Relaxed surfaces of Ni6B5 (C2/c)

Miller indices refer to the conventional cell with roughly a = 6.4 Å, b = 4.9 Å, c = 11.7 Å, beta = 94.5°. A slab's termination, or an adsorbate's site, needn't be the most stable one. Unless it was free, the lattice is the bulk crystal's, which may come from another functional.

A (001) slab with H added as an adsorbate (30 B, 1 H and 36 Ni atoms), relaxed in r2SCAN with the first 45 atoms held:
67
Lattice="5.0662 3.8795 0 -1.9231 7.759 0 0 0 24.2187" pbc="T T F"
B 0.721 5.14 5.802
B 4.74 5.14 5.802
B 1.769 9.019 5.802
Ni -0.218 3.272 6.073
Ni 3.8 3.272 6.073
Ni 0.829 7.151 6.073
Ni 1.719 1.726 6.277
B 1.758 3.778 6.314
Ni -1.252 5.606 6.277
Ni 2.767 5.606 6.277
B -1.213 7.657 6.314
B 2.806 7.657 6.314
Ni -0.293 1.2 7.789
Ni 0.754 5.079 7.789
Ni 1.802 8.959 7.789
B 0.787 2.97 7.94
B 1.835 6.85 7.94
B 2.883 10.729 7.94
Ni 2.731 3.596 8.212
Ni -0.24 7.475 8.212
Ni 3.778 7.475 8.212
B -0.238 2.355 9.453
B 0.81 6.234 9.453
B 1.857 10.114 9.453
Ni 1.725 1.82 9.657
Ni -1.246 5.7 9.657
Ni 2.773 5.7 9.657
Ni 0.765 4.173 10.107
Ni 4.783 4.173 10.107
Ni 1.812 8.053 10.107
B 2.772 3.645 10.223
B -0.199 7.525 10.223
B 3.82 7.525 10.223
B 1.759 2.902 11.496
B -1.211 6.782 11.496
B 2.807 6.782 11.496
Ni -0.252 2.374 11.611
Ni 0.796 6.254 11.611
Ni 1.844 10.133 11.611
Ni 2.806 4.727 12.062
Ni -0.165 8.606 12.062
Ni 3.854 8.606 12.062
B 0.751 4.193 12.266
B 4.77 4.193 12.266
B 1.799 8.072 12.266
Ni 1.783 2.939 13.504
Ni -1.185 6.819 13.501
Ni 2.849 6.839 13.503
B -0.274 3.58 13.77
B 3.743 3.554 13.774
B 0.767 7.45 13.787
Ni -0.261 1.467 13.913
Ni 0.826 5.345 13.904
Ni 1.849 9.188 14.003
B 2.766 2.757 15.34
Ni -1.172 4.797 15.348
Ni 2.803 4.812 15.416
B -0.201 6.639 15.374
B 3.816 6.636 15.395
Ni -0.194 8.686 15.394
Ni 0.728 3.26 15.646
Ni 1.763 7.12 15.625
Ni 2.823 11.046 15.62
B -0.211 1.402 15.905
B 0.829 5.273 15.897
B 1.846 9.2 16.1
H 1.972 9.088 17.295

A (001) slab with H added as an adsorbate (30 B, 1 H and 36 Ni atoms), relaxed in r2SCAN with the first 45 atoms held:
67
Lattice="5.0662 3.8795 0 -1.9231 7.759 0 0 0 24.2187" pbc="T T F"
B 0.721 5.14 5.802
B 4.74 5.14 5.802
B 1.769 9.019 5.802
Ni -0.218 3.272 6.073
Ni 3.8 3.272 6.073
Ni 0.829 7.151 6.073
Ni 1.719 1.726 6.277
B 1.758 3.778 6.314
Ni -1.252 5.606 6.277
Ni 2.767 5.606 6.277
B -1.213 7.657 6.314
B 2.806 7.657 6.314
Ni -0.293 1.2 7.789
Ni 0.754 5.079 7.789
Ni 1.802 8.959 7.789
B 0.787 2.97 7.94
B 1.835 6.85 7.94
B 2.883 10.729 7.94
Ni 2.731 3.596 8.212
Ni -0.24 7.475 8.212
Ni 3.778 7.475 8.212
B -0.238 2.355 9.453
B 0.81 6.234 9.453
B 1.857 10.114 9.453
Ni 1.725 1.82 9.657
Ni -1.246 5.7 9.657
Ni 2.773 5.7 9.657
Ni 0.765 4.173 10.107
Ni 4.783 4.173 10.107
Ni 1.812 8.053 10.107
B 2.772 3.645 10.223
B -0.199 7.525 10.223
B 3.82 7.525 10.223
B 1.759 2.902 11.496
B -1.211 6.782 11.496
B 2.807 6.782 11.496
Ni -0.252 2.374 11.611
Ni 0.796 6.254 11.611
Ni 1.844 10.133 11.611
Ni 2.806 4.727 12.062
Ni -0.165 8.606 12.062
Ni 3.854 8.606 12.062
B 0.751 4.193 12.266
B 4.77 4.193 12.266
B 1.799 8.072 12.266
Ni 1.804 2.963 13.515
Ni -1.179 6.829 13.507
Ni 2.833 6.821 13.505
B -0.279 3.572 13.773
B 3.751 3.58 13.78
B 0.769 7.432 13.777
Ni -0.188 1.475 13.915
Ni 1.828 9.218 13.915
Ni 0.795 5.313 13.966
Ni 2.861 4.795 15.336
Ni 3.809 8.667 15.348
B 2.783 2.738 15.39
B -0.195 6.608 15.386
B 3.819 6.618 15.367
Ni -0.159 8.672 15.439
Ni 1.784 7.136 15.643
Ni 0.72 3.238 15.675
Ni 2.831 11.004 15.651
B -0.211 1.371 15.909
B 1.885 9.142 15.91
B 0.828 5.301 16.009
H 0.816 4.542 17.009

A (001) slab with CO added as an adsorbate (30 B, 1 C, 36 Ni and 1 O atoms), relaxed in r2SCAN with the first 45 atoms held:
68
Lattice="5.0662 3.8795 0 -1.9231 7.759 0 0 0 24.2187" pbc="T T F"
B 0.721 5.14 5.802
B 4.74 5.14 5.802
B 1.769 9.019 5.802
Ni -0.218 3.272 6.073
Ni 3.8 3.272 6.073
Ni 0.829 7.151 6.073
Ni 1.719 1.726 6.277
B 1.758 3.778 6.314
Ni -1.252 5.606 6.277
Ni 2.767 5.606 6.277
B -1.213 7.657 6.314
B 2.806 7.657 6.314
Ni -0.293 1.2 7.789
Ni 0.754 5.079 7.789
Ni 1.802 8.959 7.789
B 0.787 2.97 7.94
B 1.835 6.85 7.94
B 2.883 10.729 7.94
Ni 2.731 3.596 8.212
Ni -0.24 7.475 8.212
Ni 3.778 7.475 8.212
B -0.238 2.355 9.453
B 0.81 6.234 9.453
B 1.857 10.114 9.453
Ni 1.725 1.82 9.657
Ni -1.246 5.7 9.657
Ni 2.773 5.7 9.657
Ni 0.765 4.173 10.107
Ni 4.783 4.173 10.107
Ni 1.812 8.053 10.107
B 2.772 3.645 10.223
B -0.199 7.525 10.223
B 3.82 7.525 10.223
B 1.759 2.902 11.496
B -1.211 6.782 11.496
B 2.807 6.782 11.496
Ni -0.252 2.374 11.611
Ni 0.796 6.254 11.611
Ni 1.844 10.133 11.611
Ni 2.806 4.727 12.062
Ni -0.165 8.606 12.062
Ni 3.854 8.606 12.062
B 0.751 4.193 12.266
B 4.77 4.193 12.266
B 1.799 8.072 12.266
Ni 1.793 2.947 13.499
Ni -1.167 6.832 13.501
Ni 2.841 6.826 13.502
B -0.277 3.549 13.782
B 3.739 3.568 13.773
B 0.772 7.457 13.777
Ni 0.792 5.342 13.914
Ni 1.864 9.229 13.914
Ni -0.243 1.422 13.98
B 2.766 2.744 15.402
Ni 2.769 4.793 15.377
B -0.201 6.621 15.402
B 3.819 6.628 15.366
Ni -0.134 8.672 15.374
Ni 3.847 8.687 15.409
Ni 0.747 3.297 15.627
Ni 1.777 7.134 15.637
Ni 2.814 10.984 15.638
B 0.837 5.277 15.91
B 1.881 9.142 15.91
B -0.253 1.465 16.082
C -0.183 0.977 17.473
O -0.108 0.655 18.576

A (001) slab (30 B and 36 Ni atoms), relaxed in HSE06+D4 with the first 45 atoms held:
66
Lattice="5.0662 3.8795 0 -1.9231 7.759 0 0 0 24.2187" pbc="T T F"
B 0.721 5.14 5.802
B 4.74 5.14 5.802
B 1.769 9.019 5.802
Ni -0.218 3.272 6.073
Ni 3.8 3.272 6.073
Ni 0.829 7.151 6.073
Ni 1.719 1.726 6.277
B 1.758 3.778 6.314
Ni -1.252 5.606 6.277
Ni 2.767 5.606 6.277
B -1.213 7.657 6.314
B 2.806 7.657 6.314
Ni -0.293 1.2 7.789
Ni 0.754 5.079 7.789
Ni 1.802 8.959 7.789
B 0.787 2.97 7.94
B 1.835 6.85 7.94
B 2.883 10.729 7.94
Ni 2.731 3.596 8.212
Ni -0.24 7.475 8.212
Ni 3.778 7.475 8.212
B -0.238 2.355 9.453
B 0.81 6.234 9.453
B 1.857 10.114 9.453
Ni 1.725 1.82 9.657
Ni -1.246 5.7 9.657
Ni 2.773 5.7 9.657
Ni 0.765 4.173 10.107
Ni 4.783 4.173 10.107
Ni 1.812 8.053 10.107
B 2.772 3.645 10.223
B -0.199 7.525 10.223
B 3.82 7.525 10.223
B 1.759 2.902 11.496
B -1.211 6.782 11.496
B 2.807 6.782 11.496
Ni -0.252 2.374 11.611
Ni 0.796 6.254 11.611
Ni 1.844 10.133 11.611
Ni 2.806 4.727 12.062
Ni -0.165 8.606 12.062
Ni 3.854 8.606 12.062
B 0.751 4.193 12.266
B 4.77 4.193 12.266
B 1.799 8.072 12.266
Ni 1.795 2.944 13.477
Ni -1.176 6.824 13.477
Ni 2.843 6.824 13.477
B -0.287 3.576 13.736
B 3.731 3.576 13.736
B 0.761 7.456 13.736
Ni -0.244 1.464 13.881
Ni 0.804 5.343 13.881
Ni 1.852 9.223 13.881
B 2.761 2.772 15.321
B -0.21 6.651 15.321
B 3.809 6.651 15.321
Ni 2.793 4.815 15.379
Ni -0.178 8.695 15.379
Ni 3.841 8.695 15.379
Ni 0.704 3.265 15.597
Ni 1.751 7.145 15.597
Ni 2.799 11.024 15.597
B -0.24 1.39 15.832
B 0.807 5.269 15.832
B 1.855 9.149 15.832

A (001) slab with H added as an adsorbate (30 B, 1 H and 36 Ni atoms), relaxed in HSE06+D4 with the first 45 atoms held:
67
Lattice="5.0662 3.8795 0 -1.9231 7.759 0 0 0 24.2187" pbc="T T F"
B 0.721 5.14 5.802
B 4.74 5.14 5.802
B 1.769 9.019 5.802
Ni -0.218 3.272 6.073
Ni 3.8 3.272 6.073
Ni 0.829 7.151 6.073
Ni 1.719 1.726 6.277
B 1.758 3.778 6.314
Ni -1.252 5.606 6.277
Ni 2.767 5.606 6.277
B -1.213 7.657 6.314
B 2.806 7.657 6.314
Ni -0.293 1.2 7.789
Ni 0.754 5.079 7.789
Ni 1.802 8.959 7.789
B 0.787 2.97 7.94
B 1.835 6.85 7.94
B 2.883 10.729 7.94
Ni 2.731 3.596 8.212
Ni -0.24 7.475 8.212
Ni 3.778 7.475 8.212
B -0.238 2.355 9.453
B 0.81 6.234 9.453
B 1.857 10.114 9.453
Ni 1.725 1.82 9.657
Ni -1.246 5.7 9.657
Ni 2.773 5.7 9.657
Ni 0.765 4.173 10.107
Ni 4.783 4.173 10.107
Ni 1.812 8.053 10.107
B 2.772 3.645 10.223
B -0.199 7.525 10.223
B 3.82 7.525 10.223
B 1.759 2.902 11.496
B -1.211 6.782 11.496
B 2.807 6.782 11.496
Ni -0.252 2.374 11.611
Ni 0.796 6.254 11.611
Ni 1.844 10.133 11.611
Ni 2.806 4.727 12.062
Ni -0.165 8.606 12.062
Ni 3.854 8.606 12.062
B 0.751 4.193 12.266
B 4.77 4.193 12.266
B 1.799 8.072 12.266
Ni 1.782 2.933 13.473
Ni -1.186 6.814 13.477
Ni 2.853 6.829 13.474
B 3.747 3.546 13.736
B -0.274 3.572 13.731
B 0.773 7.44 13.758
Ni -0.245 1.464 13.867
Ni 0.84 5.339 13.856
Ni 1.855 9.175 13.952
B 2.759 2.748 15.254
Ni -1.175 4.78 15.285
B -0.203 6.631 15.291
B 3.805 6.628 15.321
Ni -0.205 8.669 15.341
Ni 2.793 4.794 15.361
Ni 0.709 3.236 15.598
Ni 1.749 7.098 15.585
Ni 2.801 11.023 15.579
B -0.235 1.373 15.816
B 0.808 5.244 15.808
B 1.816 9.175 16.01
H 1.985 9.1 17.201

A (001) slab with CO added as an adsorbate (30 B, 1 C, 36 Ni and 1 O atoms), relaxed in HSE06+D4 with the first 45 atoms held:
68
Lattice="5.0662 3.8795 0 -1.9231 7.759 0 0 0 24.2187" pbc="T T F"
B 0.721 5.14 5.802
B 4.74 5.14 5.802
B 1.769 9.019 5.802
Ni -0.218 3.272 6.073
Ni 3.8 3.272 6.073
Ni 0.829 7.151 6.073
Ni 1.719 1.726 6.277
B 1.758 3.778 6.314
Ni -1.252 5.606 6.277
Ni 2.767 5.606 6.277
B -1.213 7.657 6.314
B 2.806 7.657 6.314
Ni -0.293 1.2 7.789
Ni 0.754 5.079 7.789
Ni 1.802 8.959 7.789
B 0.787 2.97 7.94
B 1.835 6.85 7.94
B 2.883 10.729 7.94
Ni 2.731 3.596 8.212
Ni -0.24 7.475 8.212
Ni 3.778 7.475 8.212
B -0.238 2.355 9.453
B 0.81 6.234 9.453
B 1.857 10.114 9.453
Ni 1.725 1.82 9.657
Ni -1.246 5.7 9.657
Ni 2.773 5.7 9.657
Ni 0.765 4.173 10.107
Ni 4.783 4.173 10.107
Ni 1.812 8.053 10.107
B 2.772 3.645 10.223
B -0.199 7.525 10.223
B 3.82 7.525 10.223
B 1.759 2.902 11.496
B -1.211 6.782 11.496
B 2.807 6.782 11.496
Ni -0.252 2.374 11.611
Ni 0.796 6.254 11.611
Ni 1.844 10.133 11.611
Ni 2.806 4.727 12.062
Ni -0.165 8.606 12.062
Ni 3.854 8.606 12.062
B 0.751 4.193 12.266
B 4.77 4.193 12.266
B 1.799 8.072 12.266
Ni 1.798 2.944 13.471
Ni -1.175 6.818 13.471
Ni 2.86 6.823 13.47
B 3.742 3.538 13.746
B -0.279 3.576 13.747
B 0.767 7.436 13.73
Ni -0.242 1.458 13.871
Ni 0.837 5.347 13.871
Ni 1.86 9.166 13.929
B 2.774 2.741 15.273
B -0.211 6.618 15.325
B 3.805 6.618 15.327
Ni -0.207 8.653 15.331
Ni 3.88 8.661 15.345
Ni 2.795 4.796 15.374
Ni 0.709 3.232 15.59
Ni 1.748 7.083 15.589
Ni 2.834 11.037 15.586
B -0.227 1.37 15.823
B 0.813 5.234 15.826
B 1.811 9.211 15.996
C 1.894 8.766 17.404
O 1.966 8.472 18.505
